Relaxed structures: Fm-3m Cu(100) on R-3m LaCuO2(01-12)

15 cells of Cu(100) on 4 of LaCuO2(01-12), with [01-2] along [2-1-10]; the film is strained by +1.1% and −4.0% in the plane and +1.9% along its normal. The learned potential PET-MAD placed the film on the substrate, for up to three pairs of terminations. DFT then relaxed up to 6 Å on each side of the interface, with the rest of the substrate held and the rest of the film rigid, and the same atoms of each slab alone.

The interface (Cu129La24O48), relaxed in r2SCAN+rVV10:
201
Lattice="-7.6638 0 0 -3.8319 -12.1079 0 0 0 43.2" pbc="T T F"
O -7.66 -7.459 7.045
O -3.828 -7.459 7.045
O -7.66 -1.405 7.045
O -3.828 -1.405 7.045
La -9.576 -6.258 7.529
La -5.744 -6.258 7.529
La -5.744 -0.204 7.529
La -1.912 -0.204 7.529
Cu -7.657 -9.144 7.62
Cu -3.825 -9.144 7.62
Cu -7.657 -3.09 7.62
Cu -3.825 -3.09 7.62
O -7.659 -10.866 8.124
O -3.827 -10.866 8.124
O -7.659 -4.812 8.124
O -3.827 -4.812 8.124
O -9.575 -6.251 9.879
O -5.743 -6.251 9.879
O -5.743 -0.198 9.879
O -1.911 -0.198 9.879
La -7.663 -10.926 10.523
La -3.832 -10.926 10.523
Cu -9.576 -7.923 10.548
Cu -5.744 -7.923 10.548
La -7.663 -4.872 10.523
La -3.832 -4.872 10.523
Cu -5.744 -1.869 10.548
Cu -1.912 -1.869 10.548
O -9.579 -9.6 11.193
O -5.747 -9.6 11.193
O -5.747 -3.546 11.193
O -1.915 -3.546 11.193
O -7.664 -11.044 12.957
O -3.832 -11.044 12.957
O -7.664 -4.99 12.957
O -3.832 -4.99 12.957
La -9.58 -9.692 13.614
La -5.748 -9.692 13.614
Cu -7.664 -6.665 13.614
Cu -3.832 -6.665 13.614
La -5.748 -3.638 13.614
La -1.916 -3.638 13.614
Cu -7.664 -0.611 13.614
Cu -3.832 -0.611 13.614
O -7.664 -8.34 14.272
O -3.832 -8.34 14.272
O -7.664 -2.286 14.272
O -3.832 -2.286 14.272
O -9.58 -9.832 16.046
O -5.748 -9.832 16.046
O -5.748 -3.777 16.046
O -1.916 -3.777 16.046
Cu -9.58 -11.506 16.703
Cu -5.748 -11.506 16.703
La -7.664 -8.479 16.703
La -3.832 -8.479 16.703
Cu -5.748 -5.452 16.703
Cu -1.916 -5.452 16.703
La -7.664 -2.425 16.703
La -3.832 -2.425 16.703
O -9.58 -7.127 17.361
O -5.748 -7.127 17.361
O -5.748 -1.073 17.361
O -1.916 -1.073 17.361
O -7.655 -8.63 19.138
O -3.831 -8.623 19.134
O -7.644 -2.57 19.129
O -3.842 -2.582 19.141
Cu -7.634 -10.309 19.745
Cu -3.852 -10.298 19.747
Cu -7.649 -4.251 19.732
La -9.575 -7.303 19.823
La -5.741 -7.283 19.804
Cu -3.835 -4.256 19.77
La -1.904 -1.274 19.821
La -5.749 -1.205 19.781
O -7.628 -11.973 20.399
O -3.857 -11.949 20.425
O -7.663 -5.908 20.399
O -3.819 -5.914 20.451
O -9.548 -7.314 22.238
O -5.761 -7.315 22.22
O -5.774 -1.137 22.178
O -1.871 -1.26 22.251
La -7.647 -11.998 22.787
La -3.824 -11.891 22.828
La -7.639 -5.87 22.793
La -3.831 -5.93 22.851
Cu -5.844 -8.931 23.048
Cu -5.736 -2.761 22.97
Cu -9.455 -8.841 23.236
Cu -1.909 -2.836 23.176
O -5.732 -4.523 23.333
O -5.796 -10.702 23.45
O -1.917 -4.639 23.484
O -9.496 -10.627 23.676
Cu -6.081 -3.731 25.317
Cu -5.954 -11.439 25.425
Cu -9.102 -5.053 25.444
Cu -8.405 -10.831 25.497
Cu -10.654 -9.928 25.453
Cu -5.235 -8.988 25.506
Cu -7.593 -8.384 25.457
Cu -9.869 -7.53 25.504
Cu -8.277 -2.606 25.465
Cu -2.924 -1.815 25.466
Cu -5.32 -1.301 25.472
Cu -3.717 -4.201 25.599
Cu -4.475 -6.675 25.692
Cu -6.814 -6.063 25.675
Cu -7.529 -0.292 25.704
Cu -3.73 -0.257 27.215
Cu -9.847 -11.584 27.348
Cu -4.483 -10.701 27.302
Cu -6.812 -9.972 27.268
Cu -9.091 -9.172 27.307
Cu -3.695 -8.342 27.328
Cu -8.373 -6.756 27.32
Cu -2.925 -5.847 27.325
Cu -5.268 -5.072 27.349
Cu -7.579 -4.32 27.272
Cu -2.159 -3.432 27.313
Cu -4.49 -2.685 27.312
Cu -6.794 -1.97 27.323
Cu -1.45 -1.038 27.317
Cu -6.046 -7.591 27.381
Cu -6.027 -11.558 29.124
Cu -8.318 -10.775 29.143
Cu -9.862 -7.527 29.147
Cu -4.486 -6.712 29.13
Cu -6.803 -5.929 29.136
Cu -9.082 -5.092 29.147
Cu -8.329 -2.68 29.149
Cu -2.965 -1.856 29.134
Cu -5.256 -1.082 29.125
Cu -7.561 -0.271 29.133
Cu -10.617 -9.956 29.155
Cu -5.263 -9.156 29.151
Cu -7.575 -8.36 29.153
Cu -3.716 -4.279 29.155
Cu -6.035 -3.509 29.153
Cu -9.858 -11.567 30.971
Cu -4.494 -10.759 30.971
Cu -6.793 -9.952 30.971
Cu -9.092 -9.145 30.971
Cu -3.728 -8.338 30.971
Cu -6.027 -7.531 30.971
Cu -8.326 -6.723 30.971
Cu -2.961 -5.916 30.971
Cu -5.26 -5.109 30.971
Cu -7.559 -4.302 30.971
Cu -2.195 -3.495 30.971
Cu -4.494 -2.688 30.971
Cu -6.793 -1.88 30.971
Cu -1.428 -1.073 30.971
Cu -3.728 -0.266 30.971
Cu -6.027 -11.567 32.762
Cu -8.326 -10.76 32.762
Cu -10.625 -9.952 32.762
Cu -5.26 -9.145 32.762
Cu -7.559 -8.338 32.762
Cu -9.859 -7.531 32.762
Cu -4.494 -6.724 32.762
Cu -6.793 -5.916 32.762
Cu -9.092 -5.109 32.762
Cu -3.728 -4.302 32.762
Cu -6.027 -3.495 32.762
Cu -8.326 -2.688 32.762
Cu -2.961 -1.881 32.762
Cu -5.26 -1.073 32.762
Cu -7.559 -0.266 32.762
Cu -9.859 -11.569 34.57
Cu -4.495 -10.762 34.57
Cu -6.794 -9.955 34.57
Cu -9.093 -9.148 34.57
Cu -3.728 -8.341 34.57
Cu -6.027 -7.533 34.57
Cu -8.326 -6.726 34.57
Cu -2.962 -5.919 34.57
Cu -5.261 -5.112 34.57
Cu -7.56 -4.305 34.57
Cu -2.196 -3.497 34.57
Cu -4.495 -2.69 34.57
Cu -6.794 -1.883 34.57
Cu -1.429 -1.076 34.57
Cu -3.728 -0.269 34.57
Cu -6.026 -11.57 36.324
Cu -8.325 -10.763 36.324
Cu -10.624 -9.956 36.324
Cu -5.26 -9.149 36.324
Cu -7.559 -8.341 36.324
Cu -9.858 -7.534 36.324
Cu -4.493 -6.727 36.324
Cu -6.793 -5.92 36.324
Cu -9.092 -5.113 36.324
Cu -3.727 -4.306 36.324
Cu -6.026 -3.498 36.324
Cu -8.325 -2.691 36.324
Cu -2.961 -1.884 36.324
Cu -5.26 -1.077 36.324
Cu -7.559 -0.27 36.324

The strained slab of Fm-3m Cu(100) alone (Cu105), relaxed in r2SCAN+rVV10:
105
Lattice="-7.6638 0 0 -3.8319 -12.1079 0 0 0 24" pbc="T T F"
Cu -6.011 -11.577 6.588
Cu -8.311 -10.775 6.589
Cu -10.608 -9.963 6.588
Cu -5.243 -9.156 6.588
Cu -7.545 -8.354 6.588
Cu -9.842 -7.542 6.588
Cu -4.476 -6.733 6.587
Cu -6.779 -5.932 6.588
Cu -9.077 -5.121 6.588
Cu -3.711 -4.311 6.588
Cu -6.011 -3.509 6.588
Cu -8.31 -2.7 6.588
Cu -2.945 -1.89 6.589
Cu -5.245 -1.087 6.588
Cu -7.543 -0.277 6.587
Cu -9.844 -11.58 8.354
Cu -4.477 -10.769 8.353
Cu -6.777 -9.964 8.353
Cu -9.077 -9.158 8.354
Cu -3.711 -8.348 8.353
Cu -6.011 -7.543 8.352
Cu -8.31 -6.737 8.353
Cu -2.945 -5.927 8.354
Cu -5.245 -5.122 8.352
Cu -7.544 -4.315 8.353
Cu -2.178 -3.505 8.354
Cu -4.479 -2.7 8.353
Cu -6.778 -1.893 8.352
Cu -1.411 -1.083 8.353
Cu -3.712 -0.278 8.354
Cu -6.01 -11.577 10.176
Cu -8.31 -10.772 10.176
Cu -10.609 -9.964 10.177
Cu -5.244 -9.156 10.176
Cu -7.543 -8.35 10.176
Cu -9.843 -7.542 10.176
Cu -4.478 -6.735 10.176
Cu -6.777 -5.928 10.176
Cu -9.076 -5.12 10.176
Cu -3.712 -4.313 10.176
Cu -6.011 -3.507 10.176
Cu -8.31 -2.699 10.176
Cu -2.945 -1.891 10.176
Cu -5.245 -1.086 10.176
Cu -7.544 -0.277 10.177
Cu -9.843 -11.578 12.002
Cu -4.478 -10.771 12.002
Cu -6.777 -9.964 12.002
Cu -9.076 -9.156 12.002
Cu -3.712 -8.349 12.002
Cu -6.011 -7.542 12.002
Cu -8.31 -6.735 12.002
Cu -2.945 -5.928 12.002
Cu -5.244 -5.12 12.002
Cu -7.543 -4.313 12.002
Cu -2.179 -3.506 12.002
Cu -4.478 -2.699 12.002
Cu -6.777 -1.892 12.002
Cu -1.412 -1.085 12.002
Cu -3.712 -0.277 12.002
Cu -6.011 -11.578 13.792
Cu -8.31 -10.771 13.792
Cu -10.609 -9.964 13.792
Cu -5.244 -9.157 13.792
Cu -7.544 -8.349 13.792
Cu -9.843 -7.542 13.792
Cu -4.478 -6.735 13.792
Cu -6.777 -5.928 13.792
Cu -9.076 -5.121 13.792
Cu -3.712 -4.314 13.792
Cu -6.011 -3.506 13.792
Cu -8.31 -2.699 13.792
Cu -2.945 -1.892 13.792
Cu -5.245 -1.085 13.792
Cu -7.544 -0.278 13.792
Cu -9.843 -11.581 15.6
Cu -4.479 -10.774 15.6
Cu -6.778 -9.966 15.6
Cu -9.077 -9.159 15.6
Cu -3.712 -8.352 15.6
Cu -6.011 -7.545 15.6
Cu -8.311 -6.738 15.6
Cu -2.946 -5.93 15.6
Cu -5.245 -5.123 15.6
Cu -7.544 -4.316 15.6
Cu -2.18 -3.509 15.6
Cu -4.479 -2.702 15.6
Cu -6.778 -1.894 15.6
Cu -1.413 -1.087 15.6
Cu -3.712 -0.28 15.6
Cu -6.01 -11.582 17.355
Cu -8.309 -10.774 17.355
Cu -10.609 -9.967 17.355
Cu -5.244 -9.16 17.355
Cu -7.543 -8.353 17.355
Cu -9.842 -7.546 17.355
Cu -4.477 -6.739 17.355
Cu -6.777 -5.931 17.355
Cu -9.076 -5.124 17.355
Cu -3.711 -4.317 17.355
Cu -6.01 -3.51 17.355
Cu -8.309 -2.703 17.355
Cu -2.945 -1.895 17.355
Cu -5.244 -1.088 17.355
Cu -7.543 -0.281 17.355
